Relaxed structures: YZrAs

In YZrAs, a fraction x of the Zr atoms was replaced by Ta. Every composition used one cell of 12 atoms with 4 of these sites, and the atoms and the lattice relaxed.

YZrAs (I4/mmm), relaxed in LDA (VASP):
{"group": "I4/mmm", "cell": {"a": 4.0, "c": 15.637}, "sites": [["As", "4e", 0, 0, 0.3671], ["Y", "4e", 0, 0, 0.1781], ["Zr", "4c", 0, 0.5, 0]]}

YZrAs (I4/mmm), relaxed in BEEF-vdW (VASP):
{"group": "I4/mmm", "cell": {"a": 4.092, "c": 15.948}, "sites": [["As", "4e", 0, 0, 0.3674], ["Y", "4e", 0, 0, 0.1779], ["Zr", "4c", 0, 0.5, 0]]}

YZrAs (I4/mmm), relaxed in HSE12 (our DFT code):
{"group": "I4/mmm", "cell": {"a": 4.064, "c": 15.926}, "sites": [["As", "4e", 0, 0, 0.3683], ["Y", "4e", 0, 0, 0.1779], ["Zr", "4c", 0, 0.5, 0]]}

YZrAs (I4/mmm), relaxed in HSE06 (our DFT code):
{"group": "I4/mmm", "cell": {"a": 4.065, "c": 15.929}, "sites": [["As", "4e", 0, 0, 0.3682], ["Y", "4e", 0, 0, 0.1779], ["Zr", "4c", 0, 0.5, 0]]}

Y4Zr3TaAs4 (C2/m), relaxed in PBEsol (our DFT code):
{"group": "C2/m", "cell": {"a": 5.675, "b": 15.611, "c": 5.677, "beta": 91.75}, "sites": [["As", "8j", 0.2457, 0.1307, 0.7456], ["Ta", "2c", 0, 0, 0.5], ["Y", "8j", 0.2498, 0.3225, 0.7504], ["Zr", "2a", 0, 0, 0], ["Zr", "2b", 0, 0.5, 0], ["Zr", "2d", 0, 0.5, 0.5]]}

Y2ZrTaAs2 (Immm), relaxed in r2SCAN (our DFT code):
{"group": "Immm", "cell": {"a": 3.949, "b": 4.13, "c": 15.666}, "sites": [["As", "4i", 0, 0, 0.3714], ["Ta", "2d", 0, 0.5, 0], ["Y", "4i", 0, 0, 0.1766], ["Zr", "2b", 0, 0.5, 0.5]]}

Y2ZrTaAs2 (started in Immm), relaxed in PBEsol (our DFT code):
{"group": "C2/m", "cell": {"a": 5.656, "b": 15.467, "c": 3.879, "beta": 133.29}, "sites": [["As", "4g", 0, 0.371, 0], ["Ta", "2d", 0, 0.5, 0.5], ["Y", "4g", 0, 0.1767, 0], ["Zr", "2c", 0, 0, 0.5]]}

Y2ZrTaAs2 (Immm), relaxed in LDA (VASP):
{"group": "Immm", "cell": {"a": 3.842, "b": 4.094, "c": 15.357}, "sites": [["As", "4i", 0, 0, 0.3701], ["Ta", "2d", 0, 0.5, 0], ["Y", "4i", 0, 0, 0.1768], ["Zr", "2b", 0, 0.5, 0.5]]}

Y2ZrTaAs2 (Immm), relaxed in BEEF-vdW (VASP):
{"group": "Immm", "cell": {"a": 3.95, "b": 4.159, "c": 15.663}, "sites": [["As", "4i", 0, 0, 0.3708], ["Ta", "2d", 0, 0.5, 0], ["Y", "4i", 0, 0, 0.1765], ["Zr", "2b", 0, 0.5, 0.5]]}

Y2ZrTaAs2 (started in Immm), relaxed in HSE12 (our DFT code):
{"group": "C2/m", "cell": {"a": 5.702, "b": 15.633, "c": 3.951, "beta": 133.85}, "sites": [["As", "4g", 0, 0.3721, 0], ["Ta", "2d", 0, 0.5, 0.5], ["Y", "4g", 0, 0.1766, 0], ["Zr", "2c", 0, 0, 0.5]]}

Y2ZrTaAs2 (Immm), relaxed in HSE06 (our DFT code):
{"group": "Immm", "cell": {"a": 3.944, "b": 4.122, "c": 15.629}, "sites": [["As", "4i", 0, 0, 0.372], ["Ta", "2d", 0, 0.5, 0], ["Y", "4i", 0, 0, 0.1766], ["Zr", "2b", 0, 0.5, 0.5]]}

Y4ZrTa3As4 (C2/m), relaxed in PBEsol (our DFT code):
{"group": "C2/m", "cell": {"a": 5.629, "b": 15.324, "c": 5.629, "beta": 91.47}, "sites": [["As", "8j", 0.2463, 0.372, 0.2531], ["Ta", "2b", 0, 0.5, 0], ["Ta", "2c", 0, 0, 0.5], ["Ta", "2d", 0, 0.5, 0.5], ["Y", "8j", 0.2496, 0.3241, 0.7491], ["Zr", "2a", 0, 0, 0]]}

YTaAs (I4/mmm), relaxed in PBEsol (our DFT code):
{"group": "I4/mmm", "cell": {"a": 3.963, "c": 15.171}, "sites": [["As", "4e", 0, 0, 0.3731], ["Ta", "4c", 0, 0.5, 0], ["Y", "4e", 0, 0, 0.1747]]}

YTaAs (started in I4/mmm), relaxed in LDA (VASP):
{"group": "Fmmm", "cell": {"a": 5.567, "b": 5.568, "c": 15.06}, "sites": [["As", "8i", 0, 0, 0.3723], ["Ta", "8e", 0.25, 0.25, 0], ["Y", "8i", 0, 0, 0.1747]]}

YTaAs (I4/mmm), relaxed in BEEF-vdW (VASP):
{"group": "I4/mmm", "cell": {"a": 4.014, "c": 15.354}, "sites": [["As", "4e", 0, 0, 0.3727], ["Ta", "4c", 0, 0.5, 0], ["Y", "4e", 0, 0, 0.1745]]}

YTaAs (I4/mmm), relaxed in HSE12 (our DFT code):
{"group": "I4/mmm", "cell": {"a": 3.98, "c": 15.325}, "sites": [["As", "4e", 0, 0, 0.3738], ["Ta", "4c", 0, 0.5, 0], ["Y", "4e", 0, 0, 0.1754]]}

YTaAs (I4/mmm), relaxed in HSE06 (our DFT code):
{"group": "I4/mmm", "cell": {"a": 3.984, "c": 15.329}, "sites": [["As", "4e", 0, 0, 0.3737], ["Ta", "4c", 0, 0.5, 0], ["Y", "4e", 0, 0, 0.1752]]}
